Relaxed structures from a DFT study of Sc on Ir's site at the 1/2⟨110⟩ edge dislocation in Ir (Fm-3m)

They can include metastable forms and reference structures, such as a clean host or a free molecule. Learned potentials proposed many of the starting structures, and made any amorphous part.

The defect in the dipole's cell (Ir743Sc), relaxed in PBEsol with the first 508 atoms held:
744
Lattice="42.242 0 0 0.0701 26.5451 2.3458 0 0 9.383" pbc="T T T"
Ir 2.668 1.22 0.73
Ir 16.853 1.278 0.72
Ir 5.489 1.352 0.706
Ir 8.315 1.439 0.677
Ir 11.181 1.449 0.669
Ir 14.026 1.4 0.69
Ir 28.224 7.383 0.734
Ir 30.926 7.353 0.733
Ir 33.63 7.372 0.733
Ir 36.332 7.435 0.734
Ir 25.526 7.457 0.736
Ir 39.026 7.532 0.736
Ir 22.84 7.565 0.741
Ir 41.702 7.654 0.747
Ir 36.507 0.834 0.788
Ir 39.303 0.955 0.769
Ir 42.103 1.085 0.75
Ir 20.177 7.7 0.76
Ir 2.107 7.796 0.775
Ir 17.555 7.863 0.803
Ir 4.707 7.96 0.83
Ir 7.276 8.044 0.896
Ir 9.841 8.022 0.949
Ir 12.414 8.031 0.931
Ir 14.977 8.009 0.867
Ir 6.8 3.602 1.431
Ir 9.733 3.622 1.377
Ir 12.665 3.618 1.392
Ir 37.836 3.08 1.538
Ir 21.181 3.238 1.515
Ir 40.616 3.198 1.523
Ir 1.162 3.329 1.503
Ir 18.383 3.382 1.49
Ir 3.962 3.468 1.474
Ir 15.565 3.534 1.456
Ir 26.924 9.634 1.507
Ir 29.598 9.582 1.502
Ir 32.273 9.576 1.502
Ir 34.949 9.616 1.505
Ir 24.257 9.728 1.515
Ir 37.622 9.698 1.511
Ir 40.283 9.813 1.522
Ir 0.686 9.95 1.541
Ir 21.604 9.854 1.529
Ir 40.096 16.521 1.542
Ir 35.063 2.984 1.55
Ir 18.97 10.005 1.554
Ir 3.313 10.1 1.57
Ir 5.931 10.223 1.606
Ir 13.737 10.248 1.623
Ir 16.351 10.158 1.589
Ir 8.541 10.271 1.633
Ir 11.137 10.272 1.638
Ir 0.492 16.664 1.564
Ir 3.149 16.787 1.577
Ir 16.514 16.827 1.579
Ir 5.818 16.881 1.584
Ir 8.494 16.936 1.588
Ir 11.169 16.945 1.59
Ir 13.844 16.908 1.586
Ir 8.284 5.759 2.011
Ir 11.192 5.761 1.983
Ir 14.15 5.728 2.069
Ir 17.116 5.632 2.23
Ir 5.264 5.703 2.182
Ir 30.916 5.138 2.314
Ir 25.435 5.249 2.306
Ir 28.178 5.171 2.312
Ir 33.652 5.159 2.313
Ir 36.393 5.227 2.308
Ir 39.138 5.327 2.3
Ir 22.684 5.359 2.296
Ir 41.892 5.447 2.288
Ir 19.923 5.49 2.277
Ir 2.424 5.579 2.26
Ir 36.253 11.873 2.282
Ir 38.904 11.98 2.296
Ir 41.544 12.115 2.315
Ir 20.355 12.164 2.323
Ir 1.937 12.261 2.339
Ir 38.68 18.671 2.3
Ir 41.312 18.822 2.337
Ir 40.864 25.39 2.347
Ir 1.424 25.523 2.329
Ir 4.221 25.648 2.309
Ir 18.241 25.573 2.321
Ir 7.017 25.749 2.291
Ir 15.44 25.696 2.301
Ir 9.823 25.798 2.282
Ir 12.638 25.779 2.285
Ir 17.726 12.317 2.352
Ir 4.569 12.395 2.368
Ir 15.094 12.433 2.383
Ir 7.204 12.476 2.398
Ir 9.835 12.503 2.415
Ir 12.462 12.49 2.409
Ir 1.739 18.95 2.353
Ir 4.428 19.056 2.357
Ir 7.128 19.131 2.358
Ir 15.235 19.091 2.356
Ir 9.832 19.166 2.358
Ir 12.534 19.152 2.358
Ir 38.052 25.254 2.368
Ir 6.901 1.404 3.036
Ir 12.611 1.437 3.022
Ir 9.741 1.451 3.015
Ir 37.904 0.892 3.124
Ir 40.702 1.019 3.105
Ir 1.263 1.153 3.086
Ir 18.266 1.205 3.077
Ir 4.078 1.289 3.065
Ir 15.44 1.345 3.052
Ir 26.874 7.415 3.08
Ir 29.575 7.362 3.079
Ir 32.278 7.357 3.079
Ir 34.981 7.399 3.079
Ir 24.181 7.507 3.083
Ir 37.68 7.48 3.08
Ir 21.505 7.63 3.094
Ir 40.367 7.59 3.086
Ir 0.788 7.722 3.104
Ir 18.86 7.777 3.123
Ir 3.413 7.877 3.145
Ir 37.529 14.145 3.074
Ir 40.161 14.284 3.102
Ir 0.554 14.429 3.126
Ir 19.109 14.479 3.132
Ir 3.196 14.561 3.144
Ir 16.465 14.604 3.149
Ir 0.226 21.094 3.146
Ir 2.979 21.211 3.135
Ir 5.723 21.307 3.128
Ir 13.938 21.339 3.125
Ir 16.682 21.254 3.132
Ir 8.463 21.368 3.123
Ir 11.2 21.38 3.123
Ir 16.264 7.949 3.179
Ir 5.994 8.019 3.209
Ir 13.695 8.034 3.247
Ir 5.849 14.661 3.157
Ir 8.505 14.715 3.168
Ir 11.159 14.723 3.171
Ir 13.813 14.687 3.163
Ir 39.701 20.963 3.17
Ir 8.557 8.041 3.273
Ir 11.129 8.018 3.297
Ir 8.262 3.624 3.741
Ir 11.193 3.619 3.722
Ir 19.783 3.308 3.849
Ir 2.56 3.398 3.836
Ir 5.374 3.54 3.803
Ir 16.979 3.456 3.82
Ir 14.134 3.597 3.773
Ir 28.261 9.602 3.85
Ir 30.936 9.573 3.847
Ir 33.611 9.59 3.849
Ir 36.449 3.028 3.89
Ir 39.225 3.137 3.877
Ir 42.009 3.262 3.859
Ir 25.59 9.676 3.856
Ir 36.286 9.652 3.853
Ir 22.928 9.787 3.867
Ir 38.954 9.752 3.861
Ir 20.285 9.927 3.886
Ir 41.608 9.879 3.876
Ir 2.001 10.024 3.9
Ir 17.659 10.085 3.916
Ir 4.623 10.17 3.934
Ir 38.783 16.446 3.872
Ir 41.413 16.594 3.9
Ir 1.818 16.728 3.917
Ir 4.482 16.838 3.927
Ir 17.845 16.773 3.92
Ir 7.156 16.914 3.933
Ir 9.832 16.946 3.935
Ir 12.507 16.933 3.934
Ir 15.18 16.873 3.929
Ir 40.962 23.214 3.93
Ir 1.507 23.342 3.911
Ir 4.286 23.459 3.897
Ir 7.058 23.548 3.886
Ir 15.374 23.501 3.892
Ir 9.83 23.593 3.882
Ir 12.601 23.575 3.884
Ir 15.043 10.213 3.953
Ir 7.238 10.257 3.968
Ir 9.84 10.274 3.984
Ir 12.435 10.265 3.979
Ir 9.744 5.763 4.33
Ir 6.777 5.737 4.43
Ir 12.648 5.752 4.35
Ir 15.676 5.691 4.517
Ir 24.061 5.301 4.647
Ir 37.765 5.274 4.65
Ir 21.305 5.423 4.634
Ir 40.514 5.385 4.641
Ir 1.031 5.513 4.623
Ir 3.833 5.646 4.58
Ir 18.526 5.561 4.604
Ir 34.925 11.836 4.621
Ir 37.58 11.921 4.634
Ir 5.619 25.703 4.646
Ir 14.04 25.745 4.637
Ir 8.418 25.781 4.63
Ir 11.232 25.798 4.628
Ir 29.547 5.148 4.66
Ir 32.284 5.142 4.66
Ir 26.807 5.205 4.655
Ir 35.022 5.188 4.657
Ir 40.225 12.045 4.651
Ir 0.62 12.187 4.672
Ir 19.04 12.241 4.683
Ir 3.253 12.332 4.699
Ir 5.886 12.443 4.729
Ir 16.41 12.382 4.713
Ir 13.778 12.468 4.744
Ir 39.99 18.75 4.668
Ir 0.401 18.888 4.692
Ir 3.081 19.006 4.701
Ir 16.582 19.046 4.701
Ir 5.777 19.098 4.703
Ir 13.885 19.127 4.703
Ir 8.48 19.154 4.704
Ir 11.183 19.165 4.704
Ir 39.46 25.323 4.703
Ir 42.266 25.457 4.684
Ir 2.823 25.587 4.665
Ir 16.84 25.638 4.656
Ir 8.52 12.495 4.755
Ir 11.148 12.501 4.761
Ir 42.103 1.085 5.442
Ir 2.668 1.22 5.422
Ir 16.853 1.279 5.411
Ir 5.489 1.353 5.398
Ir 8.315 1.439 5.369
Ir 11.181 1.449 5.36
Ir 14.027 1.4 5.381
Ir 28.224 7.383 5.425
Ir 30.926 7.353 5.424
Ir 33.63 7.372 5.425
Ir 36.332 7.435 5.425
Ir 25.526 7.457 5.427
Ir 39.026 7.532 5.428
Ir 22.84 7.565 5.433
Ir 41.702 7.653 5.439
Ir 38.845 14.211 5.434
Ir 36.507 0.834 5.479
Ir 39.303 0.955 5.46
Ir 20.177 7.7 5.451
Ir 2.107 7.796 5.467
Ir 17.555 7.863 5.494
Ir 4.706 7.96 5.521
Ir 41.478 14.357 5.46
Ir 1.874 14.498 5.481
Ir 17.789 14.546 5.487
Ir 4.521 14.617 5.497
Ir 7.177 14.694 5.509
Ir 9.832 14.725 5.517
Ir 12.485 14.711 5.514
Ir 15.139 14.652 5.502
Ir 41.089 21.03 5.501
Ir 1.604 21.155 5.486
Ir 4.352 21.263 5.477
Ir 7.094 21.343 5.471
Ir 15.309 21.3 5.474
Ir 9.832 21.38 5.468
Ir 12.568 21.366 5.469
Ir 7.276 8.044 5.588
Ir 9.841 8.022 5.641
Ir 12.414 8.031 5.622
Ir 14.977 8.009 5.559
Ir 15.564 3.534 6.148
Ir 6.8 3.602 6.122
Ir 9.733 3.622 6.068
Ir 12.665 3.618 6.084
Ir 35.063 2.984 6.241
Ir 37.836 3.08 6.229
Ir 21.181 3.238 6.207
Ir 40.616 3.198 6.214
Ir 1.162 3.329 6.194
Ir 18.384 3.381 6.181
Ir 3.962 3.468 6.166
Ir 26.924 9.634 6.198
Ir 29.598 9.582 6.194
Ir 32.273 9.576 6.193
Ir 34.949 9.616 6.197
Ir 24.257 9.728 6.206
Ir 37.622 9.698 6.203
Ir 40.283 9.813 6.213
Ir 0.686 9.95 6.232
Ir 21.604 9.854 6.221
Ir 18.97 10.005 6.245
Ir 40.096 16.521 6.234
Ir 2.897 23.403 6.249
Ir 16.763 23.449 6.244
Ir 5.673 23.508 6.236
Ir 13.988 23.544 6.232
Ir 8.444 23.577 6.229
Ir 11.215 23.592 6.228
Ir 3.313 10.1 6.262
Ir 5.931 10.223 6.298
Ir 13.737 10.248 6.314
Ir 16.351 10.158 6.28
Ir 8.541 10.271 6.324
Ir 11.137 10.272 6.33
Ir 0.492 16.664 6.256
Ir 3.149 16.787 6.269
Ir 16.514 16.827 6.271
Ir 5.818 16.881 6.276
Ir 8.494 16.936 6.28
Ir 11.169 16.945 6.281
Ir 13.844 16.908 6.277
Ir 39.565 23.145 6.288
Ir 0.115 23.28 6.266
Ir 8.284 5.759 6.702
Ir 11.192 5.761 6.675
Ir 14.15 5.728 6.76
Ir 17.116 5.632 6.922
Ir 5.264 5.703 6.873
Ir 30.916 5.138 7.006
Ir 25.435 5.249 6.998
Ir 28.178 5.17 7.004
Ir 33.652 5.159 7.005
Ir 36.393 5.227 7
Ir 39.138 5.327 6.992
Ir 22.684 5.359 6.987
Ir 41.892 5.447 6.98
Ir 19.923 5.49 6.968
Ir 2.424 5.579 6.952
Ir 36.253 11.873 6.973
Ir 38.904 11.98 6.988
Ir 41.544 12.115 7.006
Ir 20.355 12.164 7.015
Ir 1.936 12.261 7.031
Ir 17.726 12.317 7.043
Ir 38.68 18.671 6.992
Ir 41.312 18.822 7.029
Ir 1.739 18.95 7.044
Ir 4.428 19.056 7.048
Ir 7.128 19.131 7.049
Ir 15.235 19.091 7.048
Ir 9.832 19.166 7.05
Ir 12.534 19.152 7.049
Ir 40.864 25.39 7.039
Ir 1.424 25.523 7.02
Ir 4.221 25.648 7.001
Ir 18.241 25.573 7.013
Ir 7.017 25.749 6.983
Ir 15.441 25.696 6.992
Ir 9.823 25.798 6.973
Ir 12.638 25.779 6.977
Ir 4.569 12.395 7.059
Ir 15.094 12.433 7.075
Ir 7.204 12.476 7.089
Ir 9.835 12.503 7.106
Ir 12.462 12.49 7.101
Ir 38.052 25.254 7.06
Ir 15.44 1.345 7.743
Ir 6.901 1.405 7.728
Ir 12.611 1.437 7.714
Ir 9.741 1.451 7.706
Ir 37.904 0.892 7.816
Ir 40.702 1.019 7.797
Ir 1.264 1.153 7.778
Ir 18.266 1.205 7.769
Ir 4.078 1.289 7.756
Ir 26.874 7.415 7.772
Ir 29.575 7.362 7.77
Ir 32.278 7.357 7.77
Ir 34.981 7.399 7.771
Ir 24.181 7.507 7.775
Ir 37.68 7.48 7.772
Ir 21.505 7.63 7.786
Ir 40.367 7.59 7.777
Ir 0.788 7.722 7.796
Ir 18.86 7.777 7.815
Ir 3.413 7.877 7.837
Ir 37.529 14.145 7.766
Ir 40.161 14.284 7.794
Ir 0.554 14.429 7.817
Ir 19.109 14.479 7.824
Ir 3.196 14.561 7.835
Ir 16.465 14.604 7.841
Ir 5.849 14.661 7.849
Ir 0.226 21.094 7.838
Ir 2.979 21.211 7.827
Ir 5.723 21.307 7.819
Ir 13.938 21.339 7.817
Ir 16.682 21.254 7.824
Ir 8.463 21.368 7.815
Ir 11.2 21.38 7.814
Ir 16.264 7.949 7.87
Ir 5.994 8.019 7.9
Ir 13.695 8.034 7.938
Ir 8.505 14.715 7.86
Ir 11.159 14.723 7.863
Ir 13.813 14.687 7.855
Ir 39.701 20.963 7.862
Ir 8.558 8.041 7.964
Ir 11.129 8.018 7.988
Ir 8.262 3.625 8.433
Ir 11.194 3.619 8.413
Ir 19.783 3.308 8.541
Ir 2.56 3.398 8.527
Ir 5.374 3.54 8.494
Ir 16.979 3.456 8.511
Ir 14.134 3.597 8.465
Ir 28.261 9.602 8.542
Ir 30.935 9.573 8.539
Ir 33.611 9.59 8.54
Ir 25.59 9.676 8.547
Ir 36.286 9.652 8.545
Ir 36.449 3.028 8.582
Ir 39.225 3.137 8.568
Ir 42.009 3.262 8.551
Ir 22.928 9.787 8.558
Ir 38.954 9.752 8.553
Ir 20.285 9.927 8.577
Ir 41.608 9.879 8.567
Ir 2.001 10.024 8.591
Ir 17.659 10.085 8.608
Ir 4.623 10.17 8.625
Ir 15.043 10.213 8.644
Ir 38.783 16.446 8.564
Ir 41.413 16.594 8.592
Ir 1.818 16.728 8.609
Ir 4.482 16.838 8.619
Ir 17.845 16.773 8.612
Ir 7.156 16.914 8.624
Ir 9.832 16.946 8.627
Ir 12.507 16.933 8.625
Ir 15.18 16.873 8.62
Ir 40.962 23.214 8.622
Ir 1.507 23.342 8.603
Ir 4.286 23.459 8.588
Ir 7.058 23.548 8.577
Ir 15.374 23.501 8.583
Ir 9.83 23.593 8.574
Ir 12.601 23.575 8.575
Ir 7.238 10.257 8.659
Ir 9.84 10.274 8.675
Ir 12.435 10.265 8.671
Ir 9.744 5.764 9.022
Ir 12.648 5.752 9.041
Ir 6.776 5.737 9.122
Ir 15.676 5.691 9.209
Ir 26.807 5.205 9.347
Ir 35.022 5.188 9.348
Ir 24.061 5.301 9.339
Ir 37.765 5.274 9.342
Ir 21.305 5.423 9.326
Ir 40.515 5.385 9.332
Ir 1.031 5.513 9.315
Ir 3.833 5.646 9.271
Ir 18.526 5.561 9.295
Ir 34.925 11.836 9.313
Ir 37.58 11.921 9.326
Ir 40.225 12.045 9.342
Ir 16.84 25.638 9.348
Ir 5.619 25.703 9.337
Ir 14.04 25.745 9.329
Ir 8.418 25.781 9.322
Ir 11.232 25.798 9.319
Ir 29.547 5.148 9.351
Ir 32.284 5.142 9.352
Ir 0.62 12.187 9.363
Ir 19.04 12.241 9.374
Ir 3.253 12.332 9.39
Ir 5.886 12.443 9.421
Ir 16.41 12.382 9.404
Ir 8.52 12.495 9.446
Ir 13.777 12.468 9.436
Ir 39.99 18.75 9.36
Ir 0.401 18.888 9.384
Ir 3.081 19.006 9.393
Ir 16.582 19.046 9.392
Ir 5.777 19.098 9.395
Ir 13.885 19.127 9.395
Ir 8.48 19.154 9.395
Ir 11.183 19.165 9.395
Ir 39.46 25.323 9.395
Ir 42.266 25.457 9.375
Ir 2.823 25.587 9.356
Ir 11.148 12.501 9.452
Ir 38.845 14.211 10.126
Ir 41.478 14.357 10.152
Ir 1.874 14.498 10.172
Ir 17.789 14.546 10.179
Ir 4.521 14.617 10.188
Ir 7.177 14.694 10.201
Ir 9.832 14.725 10.209
Ir 12.485 14.711 10.206
Ir 15.139 14.652 10.194
Ir 41.089 21.03 10.192
Ir 1.604 21.155 10.178
Ir 4.352 21.263 10.168
Ir 7.094 21.343 10.162
Ir 15.309 21.3 10.166
Ir 9.832 21.38 10.16
Ir 12.568 21.366 10.161
Ir 2.897 23.403 10.941
Ir 16.763 23.449 10.936
Ir 5.673 23.508 10.928
Ir 13.988 23.544 10.924
Ir 8.444 23.577 10.92
Ir 11.215 23.592 10.92
Ir 39.565 23.145 10.979
Ir 0.115 23.28 10.957
Ir 19.671 1.135 0.742
Ir 28.086 0.748 0.793
Ir 30.892 0.713 0.801
Ir 33.711 0.751 0.8
Ir 25.289 0.862 0.774
Ir 22.482 0.995 0.758
Ir 26.75 3 1.544
Ir 23.97 3.11 1.53
Ir 29.665 16.21 1.461
Ir 32.255 16.244 1.458
Ir 27.049 16.283 1.486
Ir 34.858 16.27 1.476
Ir 24.437 16.412 1.523
Ir 37.473 16.373 1.51
Ir 29.52 2.933 1.552
Ir 32.29 2.93 1.552
Ir 21.815 16.57 1.552
Ir 19.173 16.711 1.569
Ir 28.411 18.445 2.15
Ir 30.957 18.501 2.142
Ir 33.53 18.466 2.18
Ir 36.094 18.517 2.243
Ir 28.288 11.819 2.274
Ir 30.943 11.791 2.266
Ir 33.597 11.811 2.272
Ir 25.635 11.899 2.287
Ir 22.988 12.015 2.302
Ir 25.857 18.568 2.275
Ir 23.246 18.725 2.321
Ir 20.6 18.868 2.343
Ir 21.041 25.439 2.339
Ir 17.927 18.993 2.353
Ir 26.694 25.144 2.372
Ir 29.518 25.056 2.408
Ir 32.406 25.07 2.411
Ir 35.24 25.14 2.397
Ir 23.857 25.295 2.355
Ir 29.636 14.014 3.032
Ir 32.263 14.016 3.027
Ir 34.895 14.052 3.046
Ir 29.485 0.719 3.142
Ir 26.691 0.8 3.13
Ir 35.113 0.791 3.141
Ir 23.888 0.923 3.112
Ir 21.075 1.066 3.097
Ir 27.004 14.074 3.055
Ir 24.369 14.178 3.084
Ir 21.742 14.331 3.111
Ir 19.424 21.141 3.141
Ir 32.301 0.724 3.15
Ir 36.87 20.839 3.236
Ir 24.939 20.871 3.177
Ir 22.148 21.009 3.153
Sc 28.002 20.731 3.419
Ir 31.001 20.755 3.443
Ir 33.962 20.767 3.383
Ir 30.951 16.245 3.8
Ir 33.552 16.25 3.81
Ir 25.743 16.33 3.846
Ir 28.361 16.269 3.814
Ir 36.164 16.312 3.838
Ir 30.905 2.922 3.898
Ir 33.674 2.949 3.897
Ir 28.136 2.957 3.896
Ir 25.36 3.051 3.884
Ir 22.579 3.17 3.868
Ir 23.128 16.494 3.885
Ir 20.497 16.643 3.907
Ir 23.729 23.122 3.939
Ir 20.932 23.266 3.922
Ir 18.148 23.392 3.905
Ir 32.451 22.89 4.035
Ir 26.532 22.965 3.966
Ir 35.351 22.953 4
Ir 38.169 23.076 3.956
Ir 29.536 22.899 4.062
Ir 32.245 18.477 4.492
Ir 29.669 18.551 4.496
Ir 29.616 11.8 4.615
Ir 32.27 11.795 4.614
Ir 26.961 11.852 4.625
Ir 24.31 11.952 4.64
Ir 27.096 18.439 4.613
Ir 34.809 18.478 4.557
Ir 37.382 18.588 4.619
Ir 24.552 18.657 4.635
Ir 21.671 12.089 4.658
Ir 21.924 18.798 4.679
Ir 19.264 18.933 4.696
Ir 28.097 25.077 4.736
Ir 25.249 25.239 4.719
Ir 36.65 25.194 4.728
Ir 22.444 25.371 4.693
Ir 19.638 25.508 4.676
Ir 31.008 25.084 4.774
Ir 33.827 25.099 4.752
Ir 19.671 1.136 5.434
Ir 28.321 14.036 5.384
Ir 30.949 14.013 5.37
Ir 33.578 14.027 5.379
Ir 25.686 14.113 5.415
Ir 36.212 14.09 5.405
Ir 23.057 14.257 5.444
Ir 28.088 0.744 5.486
Ir 30.889 0.709 5.494
Ir 33.716 0.756 5.497
Ir 25.289 0.856 5.466
Ir 22.48 0.996 5.452
Ir 20.426 14.406 5.468
Ir 23.543 20.945 5.512
Ir 38.303 20.896 5.536
Ir 20.791 21.078 5.492
Ir 18.046 21.2 5.481
Ir 26.282 20.757 5.576
Ir 35.407 20.796 5.66
Ir 32.442 20.748 5.782
Ir 29.627 20.763 5.862
Ir 32.251 16.241 6.147
Ir 29.519 2.934 6.242
Ir 32.287 2.927 6.243
Ir 26.75 3 6.234
Ir 23.971 3.108 6.222
Ir 29.657 16.248 6.151
Ir 27.054 16.263 6.192
Ir 34.857 16.27 6.168
Ir 24.437 16.413 6.214
Ir 37.473 16.373 6.201
Ir 21.814 16.568 6.242
Ir 19.173 16.711 6.261
Ir 27.957 22.831 6.313
Ir 25.135 23.044 6.301
Ir 36.767 23.007 6.319
Ir 22.327 23.196 6.274
Ir 19.538 23.329 6.258
Ir 31.034 22.912 6.401
Ir 33.898 22.909 6.367
Ir 30.962 18.502 6.834
Ir 28.401 18.484 6.867
Ir 33.53 18.464 6.87
Ir 36.094 18.518 6.934
Ir 28.288 11.819 6.966
Ir 30.943 11.792 6.958
Ir 33.597 11.809 6.963
Ir 25.634 11.896 6.979
Ir 22.989 12.017 6.994
Ir 25.836 18.544 6.957
Ir 23.24 18.721 7.013
Ir 20.598 18.868 7.035
Ir 17.926 18.993 7.045
Ir 21.04 25.44 7.029
Ir 29.519 25.041 7.083
Ir 26.691 25.137 7.06
Ir 32.42 25.085 7.121
Ir 35.238 25.138 7.084
Ir 23.847 25.298 7.053
Ir 29.636 14.02 7.719
Ir 32.263 14.014 7.717
Ir 27.003 14.068 7.746
Ir 34.895 14.051 7.737
Ir 29.49 0.724 7.838
Ir 32.302 0.723 7.842
Ir 26.687 0.8 7.821
Ir 35.113 0.792 7.835
Ir 23.887 0.925 7.805
Ir 21.078 1.065 7.789
Ir 24.371 14.181 7.776
Ir 21.742 14.332 7.802
Ir 22.163 21.01 7.845
Ir 19.423 21.141 7.831
Ir 36.877 20.837 7.924
Ir 24.911 20.861 7.877
Ir 28.006 20.764 8.091
Ir 33.914 20.766 8.09
Ir 31.075 20.757 8.152
Ir 30.956 16.24 8.495
Ir 33.554 16.247 8.5
Ir 25.745 16.337 8.547
Ir 28.361 16.256 8.511
Ir 36.165 16.312 8.53
Ir 30.903 2.924 8.588
Ir 28.135 2.96 8.586
Ir 33.675 2.951 8.588
Ir 25.362 3.051 8.574
Ir 22.577 3.173 8.56
Ir 23.128 16.492 8.577
Ir 20.497 16.644 8.599
Ir 23.726 23.125 8.637
Ir 38.169 23.076 8.648
Ir 20.933 23.264 8.612
Ir 18.149 23.391 8.597
Ir 26.552 22.941 8.652
Ir 29.502 22.86 8.73
Ir 35.344 22.947 8.684
Ir 32.469 22.912 8.754
Ir 29.679 18.497 9.186
Ir 32.25 18.476 9.195
Ir 34.811 18.475 9.248
Ir 29.616 11.801 9.305
Ir 32.269 11.796 9.305
Ir 26.96 11.851 9.317
Ir 24.31 11.952 9.33
Ir 21.671 12.091 9.35
Ir 27.117 18.487 9.261
Ir 24.549 18.639 9.337
Ir 37.382 18.589 9.311
Ir 21.927 18.799 9.373
Ir 19.265 18.933 9.388
Ir 28.112 25.1 9.408
Ir 33.834 25.105 9.449
Ir 25.277 25.215 9.4
Ir 36.646 25.192 9.417
Ir 22.444 25.369 9.386
Ir 19.64 25.507 9.367
Ir 30.957 25.055 9.451
Ir 28.318 14.033 10.076
Ir 30.95 14.014 10.064
Ir 33.578 14.026 10.071
Ir 25.684 14.111 10.108
Ir 36.212 14.091 10.097
Ir 23.056 14.256 10.136
Ir 20.426 14.407 10.159
Ir 23.571 20.944 10.208
Ir 38.3 20.897 10.23
Ir 20.798 21.077 10.18
Ir 18.049 21.199 10.173
Ir 26.362 20.794 10.252
Ir 35.422 20.793 10.336
Ir 29.559 20.75 10.473
Ir 32.438 20.757 10.488
Ir 19.54 23.329 10.949
Ir 27.991 22.878 11.023
Ir 25.156 23.042 10.999
Ir 36.764 23.01 11.009
Ir 22.329 23.193 10.969
Ir 30.952 22.888 11.105
Ir 33.921 22.906 11.066
